Relaxed crystal structures

PaNiAg4 (P4/nmm), relaxed in r2SCAN:
{"group": "P4/nmm", "origin": 2, "cell": {"a": 3.06, "c": 22.701}, "sites": [["Pa", "2c", 0.25, 0.25, 0.2311], ["Ni", "2c", 0.25, 0.25, 0.6963], ["Ag", "2c", 0.25, 0.25, 0.0412], ["Ag", "2c", 0.25, 0.25, 0.3764], ["Ag", "2c", 0.25, 0.25, 0.541], ["Ag", "2c", 0.25, 0.25, 0.8753]]}

PaNiAg4 (F-43m), relaxed in r2SCAN:
{"group": "F-43m", "cell": {"a": 7.609}, "sites": [["Pa", "4a", 0, 0, 0], ["Ni", "4c", 0.25, 0.25, 0.25], ["Ag", "16e", 0.6243, 0.6243, 0.6243]]}

PaNiAg4 (P21/m), relaxed in r2SCAN:
{"group": "P2_1/m", "cell": {"a": 5.681, "b": 4.092, "c": 18.401, "beta": 89.12}, "sites": [["Pa", "2e", 0.5414, 0.25, 0.1243], ["Pa", "2e", 0.7463, 0.75, 0.028], ["Ni", "2e", 1.0107, 0.25, 0.0974], ["Ni", "2e", 0.2508, 0.75, 0.0896], ["Ag", "2e", 0.9109, 0.75, 0.2014], ["Ag", "2e", 0.3903, 0.75, 0.2338], ["Ag", "2e", 0.1316, 0.25, 0.2983], ["Ag", "2e", 0.6458, 0.25, 0.2989], ["Ag", "2e", 0.8839, 0.75, 0.3767], ["Ag", "2e", 0.3825, 0.75, 0.3843], ["Ag", "2e", 0.1259, 0.25, 0.4604], ["Ag", "2e", 0.6302, 0.25, 0.4594]]}

PaNi (P21/m), relaxed in r2SCAN:
{"group": "P2_1/m", "cell": {"a": 5.852, "b": 4.368, "c": 6.016, "beta": 114.93}, "sites": [["Pa", "2e", 0.6672, 0.25, 0.3786], ["Pa", "2e", 0.8537, 0.75, 0.1803], ["Ni", "2e", 0.1575, 0.25, 0.2849], ["Ni", "2e", 0.3084, 0.75, 0.1329]]}

PaNiAg4 (P21/m), relaxed in r2SCAN:
{"group": "P2_1/m", "cell": {"a": 6.126, "b": 4.251, "c": 48.328, "beta": 92.5}, "sites": [["Pa", "2e", 0.5248, 0.25, 0.0424], ["Pa", "2e", 0.7811, 0.75, 0.0177], ["Pa", "2e", 0.1104, 0.75, 0.0731], ["Pa", "2e", 0.8226, 0.25, 0.0916], ["Pa", "2e", 0.1264, 0.25, 0.1516], ["Pa", "2e", 0.4184, 0.75, 0.1349], ["Ni", "2e", 0.0382, 0.25, 0.0339], ["Ni", "2e", 0.2556, 0.75, 0.017], ["Ni", "2e", 0.5718, 0.75, 0.0799], ["Ni", "2e", 0.3686, 0.25, 0.0983], ["Ni", "2e", 0.6718, 0.25, 0.1438], ["Ni", "2e", 0.8847, 0.75, 0.1266], ["Ag", "2e", 0.817, 0.75, 0.1798], ["Ag", "2e", 0.5326, 0.25, 0.1938], ["Ag", "2e", 0.2473, 0.75, 0.2029], ["Ag", "2e", 0.9627, 0.25, 0.2185], ["Ag", "2e", 0.6626, 0.75, 0.2338], ["Ag", "2e", 0.3733, 0.25, 0.2473], ["Ag", "2e", 0.085, 0.75, 0.2594], ["Ag", "2e", 0.7948, 0.25, 0.2739], ["Ag", "2e", 0.5012, 0.75, 0.288], ["Ag", "2e", 0.2111, 0.25, 0.3016], ["Ag", "2e", 0.922, 0.75, 0.3147], ["Ag", "2e", 0.6313, 0.25, 0.3288], ["Ag", "2e", 0.3399, 0.75, 0.3426], ["Ag", "2e", 0.05, 0.25, 0.3563], ["Ag", "2e", 0.7599, 0.75, 0.3697], ["Ag", "2e", 0.4692, 0.25, 0.3837], ["Ag", "2e", 0.1784, 0.75, 0.3973], ["Ag", "2e", 0.8881, 0.25, 0.411], ["Ag", "2e", 0.5979, 0.75, 0.4246], ["Ag", "2e", 0.3074, 0.25, 0.4384], ["Ag", "2e", 0.0165, 0.75, 0.4521], ["Ag", "2e", 0.7263, 0.25, 0.4658], ["Ag", "2e", 0.4359, 0.75, 0.4794], ["Ag", "2e", 0.1452, 0.25, 0.4931]]}

PaNiAg4 (Cmcm), relaxed in r2SCAN:
{"group": "Cmcm", "cell": {"a": 3.008, "b": 199.207, "c": 4.236}, "sites": [["Pa", "4c", 0, 0.005, 0.25], ["Pa", "4c", 0, 0.9786, 0.25], ["Pa", "4c", 0, 0.0313, 0.25], ["Pa", "4c", 0, 0.9523, 0.25], ["Pa", "4c", 0, 0.0576, 0.25], ["Pa", "4c", 0, 0.9259, 0.25], ["Ni", "4c", 0, 0.4906, 0.25], ["Ni", "4c", 0, 0.5169, 0.25], ["Ni", "4c", 0, 0.4642, 0.25], ["Ni", "4c", 0, 0.5433, 0.25], ["Ni", "4c", 0, 0.4378, 0.25], ["Ni", "4c", 0, 0.5696, 0.25], ["Ag", "4c", 0, 0.5836, 0.25], ["Ag", "4c", 0, 0.5976, 0.25], ["Ag", "4c", 0, 0.6118, 0.25], ["Ag", "4c", 0, 0.6259, 0.25], ["Ag", "4c", 0, 0.6401, 0.25], ["Ag", "4c", 0, 0.6543, 0.25], ["Ag", "4c", 0, 0.6685, 0.25], ["Ag", "4c", 0, 0.6827, 0.25], ["Ag", "4c", 0, 0.6968, 0.25], ["Ag", "4c", 0, 0.711, 0.25], ["Ag", "4c", 0, 0.7252, 0.25], ["Ag", "4c", 0, 0.7394, 0.25], ["Ag", "4c", 0, 0.9096, 0.25], ["Ag", "4c", 0, 0.8953, 0.25], ["Ag", "4c", 0, 0.8811, 0.25], ["Ag", "4c", 0, 0.8669, 0.25], ["Ag", "4c", 0, 0.8527, 0.25], ["Ag", "4c", 0, 0.8386, 0.25], ["Ag", "4c", 0, 0.8244, 0.25], ["Ag", "4c", 0, 0.8102, 0.25], ["Ag", "4c", 0, 0.7961, 0.25], ["Ag", "4c", 0, 0.7819, 0.25], ["Ag", "4c", 0, 0.7677, 0.25], ["Ag", "4c", 0, 0.7535, 0.25]]}

PaNiAg4 (P2/m), relaxed in r2SCAN:
{"group": "P2/m", "cell": {"a": 4.976, "b": 3.044, "c": 83.256, "beta": 87.54}, "sites": [["Pa", "2m", 0.1786, 0, 0.0134], ["Pa", "2m", 0.7828, 0, 0.0403], ["Pa", "2m", 0.1401, 0, 0.0672], ["Pa", "2m", 0.7432, 0, 0.0941], ["Pa", "2m", 0.1011, 0, 0.1211], ["Pa", "2m", 0.7098, 0, 0.1475], ["Ni", "2n", 0.6412, 0.5, 0.0135], ["Ni", "2n", 0.3201, 0.5, 0.0403], ["Ni", "2n", 0.6028, 0.5, 0.0672], ["Ni", "2n", 0.2797, 0.5, 0.0941], ["Ni", "2n", 0.5701, 0.5, 0.1205], ["Ni", "2n", 0.2355, 0.5, 0.1464], ["Ag", "2m", 0.189, 0, 0.1745], ["Ag", "2n", 0.6815, 0.5, 0.1803], ["Ag", "2m", 0.5416, 0, 0.2075], ["Ag", "2n", 0.0548, 0.5, 0.2051], ["Ag", "2m", 0.8842, 0, 0.2339], ["Ag", "2n", 0.3773, 0.5, 0.2347], ["Ag", "2m", 0.2076, 0, 0.2624], ["Ag", "2n", 0.7104, 0.5, 0.2621], ["Ag", "2m", 0.5379, 0, 0.2902], ["Ag", "2n", 0.0371, 0.5, 0.2903], ["Ag", "2m", 0.8657, 0, 0.3182], ["Ag", "2n", 0.3663, 0.5, 0.3182], ["Ag", "2m", 0.1941, 0, 0.3462], ["Ag", "2n", 0.6941, 0.5, 0.3462], ["Ag", "2m", 0.5224, 0, 0.3742], ["Ag", "2n", 0.0225, 0.5, 0.3742], ["Ag", "2m", 0.8508, 0, 0.4021], ["Ag", "2n", 0.3509, 0.5, 0.4021], ["Ag", "2m", 0.1791, 0, 0.4301], ["Ag", "2n", 0.6791, 0.5, 0.4301], ["Ag", "2m", 0.5074, 0, 0.4581], ["Ag", "2n", 0.0074, 0.5, 0.4581], ["Ag", "2m", 0.8358, 0, 0.486], ["Ag", "2n", 0.3359, 0.5, 0.486]]}

PaNi (I213), relaxed in r2SCAN:
{"group": "I2_13", "cell": {"a": 6.519}, "sites": [["Pa", "8a", 0.0305, 0.0305, 0.0305], ["Ni", "8a", 0.2948, 0.2948, 0.2948]]}

PaNiAg4 (Cmcm), relaxed in r2SCAN:
{"group": "Cmcm", "cell": {"a": 3.057, "b": 33.869, "c": 4.182}, "sites": [["Pa", "4c", 0, 0.0485, 0.25], ["Ni", "4c", 0, 0.4783, 0.25], ["Ag", "4c", 0, 0.145, 0.25], ["Ag", "4c", 0, 0.2295, 0.25], ["Ag", "4c", 0, 0.3128, 0.25], ["Ag", "4c", 0, 0.3955, 0.25]]}

PaNiAg4 (Pmmn), relaxed in r2SCAN:
{"group": "Pmmn", "origin": 2, "cell": {"a": 3.129, "b": 4.037, "c": 34.081}, "sites": [["Pa", "2a", 0.25, 0.25, 0.0327], ["Pa", "2b", 0.25, 0.75, 0.1313], ["Ni", "2a", 0.25, 0.25, 0.9389], ["Ni", "2b", 0.25, 0.75, 0.8948], ["Ag", "2b", 0.25, 0.75, 0.8121], ["Ag", "2b", 0.25, 0.75, 0.2282], ["Ag", "2b", 0.25, 0.75, 0.7295], ["Ag", "2b", 0.25, 0.75, 0.3125], ["Ag", "2b", 0.25, 0.75, 0.6463], ["Ag", "2b", 0.25, 0.75, 0.396], ["Ag", "2b", 0.25, 0.75, 0.5628], ["Ag", "2b", 0.25, 0.75, 0.4794]]}

PaNiAg4 (C2), relaxed in r2SCAN:
{"group": "C2", "cell": {"a": 9.178, "b": 6.593, "c": 41.751, "beta": 90.22}, "sites": [["Pa", "4c", 0.3745, 0.025, 0.0341], ["Pa", "4c", 0.406, 0.4613, 0.0274], ["Pa", "4c", 0.5953, 0.958, 0.0823], ["Pa", "4c", 0.6276, 0.5177, 0.0768], ["Pa", "4c", 0.8747, 0.044, 0.1424], ["Pa", "4c", 0.9112, 0.4713, 0.1365], ["Ni", "4c", 0.125, 0.2869, 0.0177], ["Ni", "4c", 0.17, 0.697, 0.0277], ["Ni", "4c", 0.3768, 0.2898, 0.093], ["Ni", "4c", 0.3327, 0.6958, 0.0812], ["Ni", "4c", 0.6218, 0.2876, 0.1269], ["Ni", "4c", 0.6748, 0.7219, 0.138], ["Ag", "4c", 0.1376, -0.0599, 0.188], ["Ag", "4c", 0.1473, 0.5177, 0.2002], ["Ag", "4c", 0.3665, 0.219, 0.1977], ["Ag", "4c", 0.4134, 0.7579, 0.2061], ["Ag", "4c", 0.4483, 0.0273, 0.2583], ["Ag", "4c", 0.4073, 0.4567, 0.2522], ["Ag", "4c", 0.6958, 0.2767, 0.2557], ["Ag", "4c", 0.6571, 0.7042, 0.2494], ["Ag", "4c", 0.6996, -0.0339, 0.3046], ["Ag", "4c", 0.7406, 0.5349, 0.311], ["Ag", "4c", 0.9501, 0.2169, 0.3054], ["Ag", "4c", 0.9923, 0.7836, 0.3124], ["Ag", "4c", 0.0347, 0.0433, 0.3661], ["Ag", "4c", -0.0046, 0.4739, 0.3603], ["Ag", "4c", 0.2848, 0.2897, 0.366], ["Ag", "4c", 0.2439, 0.7267, 0.3592], ["Ag", "4c", 0.2925, -0.0172, 0.4153], ["Ag", "4c", 0.324, 0.55, 0.4195], ["Ag", "4c", 0.5386, 0.2399, 0.4142], ["Ag", "4c", 0.5781, 0.7909, 0.4212], ["Ag", "4c", 0.6094, 0.0548, 0.4734], ["Ag", "4c", 0.5962, 0.4893, 0.4718], ["Ag", "4c", 0.8712, 0.2811, 0.4757], ["Ag", "4c", 0.8338, 0.7593, 0.4688]]}

PaNiAg4 (P4/nmm), relaxed in r2SCAN:
{"group": "P4/nmm", "origin": 2, "cell": {"a": 3.013, "c": 46.539}, "sites": [["Ni", "2c", 0.25, 0.25, 0.0144], ["Pa", "2c", 0.25, 0.25, 0.9481], ["Ni", "2c", 0.25, 0.25, 0.0979], ["Pa", "2c", 0.25, 0.25, 0.8641], ["Ag", "2c", 0.25, 0.25, 0.1884], ["Ag", "2c", 0.25, 0.25, 0.7699], ["Ag", "2c", 0.25, 0.25, 0.2716], ["Ag", "2c", 0.25, 0.25, 0.6869], ["Ag", "2c", 0.25, 0.25, 0.3547], ["Ag", "2c", 0.25, 0.25, 0.6038], ["Ag", "2c", 0.25, 0.25, 0.4377], ["Ag", "2c", 0.25, 0.25, 0.5207]]}

PaNiAg4 (Cmcm), relaxed in r2SCAN:
{"group": "Cmcm", "cell": {"a": 3.036, "b": 120.923, "c": 4.59}, "sites": [["Pa", "4c", 0, 0.0078, 0.25], ["Pa", "4c", 0, 0.0492, 0.25], ["Pa", "4c", 0, 0.9245, 0.25], ["Pa", "4c", 0, 0.9664, 0.25], ["Ni", "4c", 0, 0.444, 0.25], ["Ni", "4c", 0, 0.4855, 0.25], ["Ni", "4c", 0, 0.527, 0.25], ["Ni", "4c", 0, 0.5676, 0.25], ["Ag", "4c", 0, 0.1094, 0.25], ["Ag", "4c", 0, 0.1503, 0.25], ["Ag", "4c", 0, 0.1914, 0.25], ["Ag", "4c", 0, 0.2326, 0.25], ["Ag", "4c", 0, 0.2736, 0.25], ["Ag", "4c", 0, 0.3147, 0.25], ["Ag", "4c", 0, 0.3559, 0.25], ["Ag", "4c", 0, 0.3976, 0.25], ["Ag", "4c", 0, 0.5893, 0.25], ["Ag", "4c", 0, 0.6298, 0.25], ["Ag", "4c", 0, 0.6709, 0.25], ["Ag", "4c", 0, 0.712, 0.25], ["Ag", "4c", 0, 0.7531, 0.25], ["Ag", "4c", 0, 0.7942, 0.25], ["Ag", "4c", 0, 0.8353, 0.25], ["Ag", "4c", 0, 0.8765, 0.25]]}
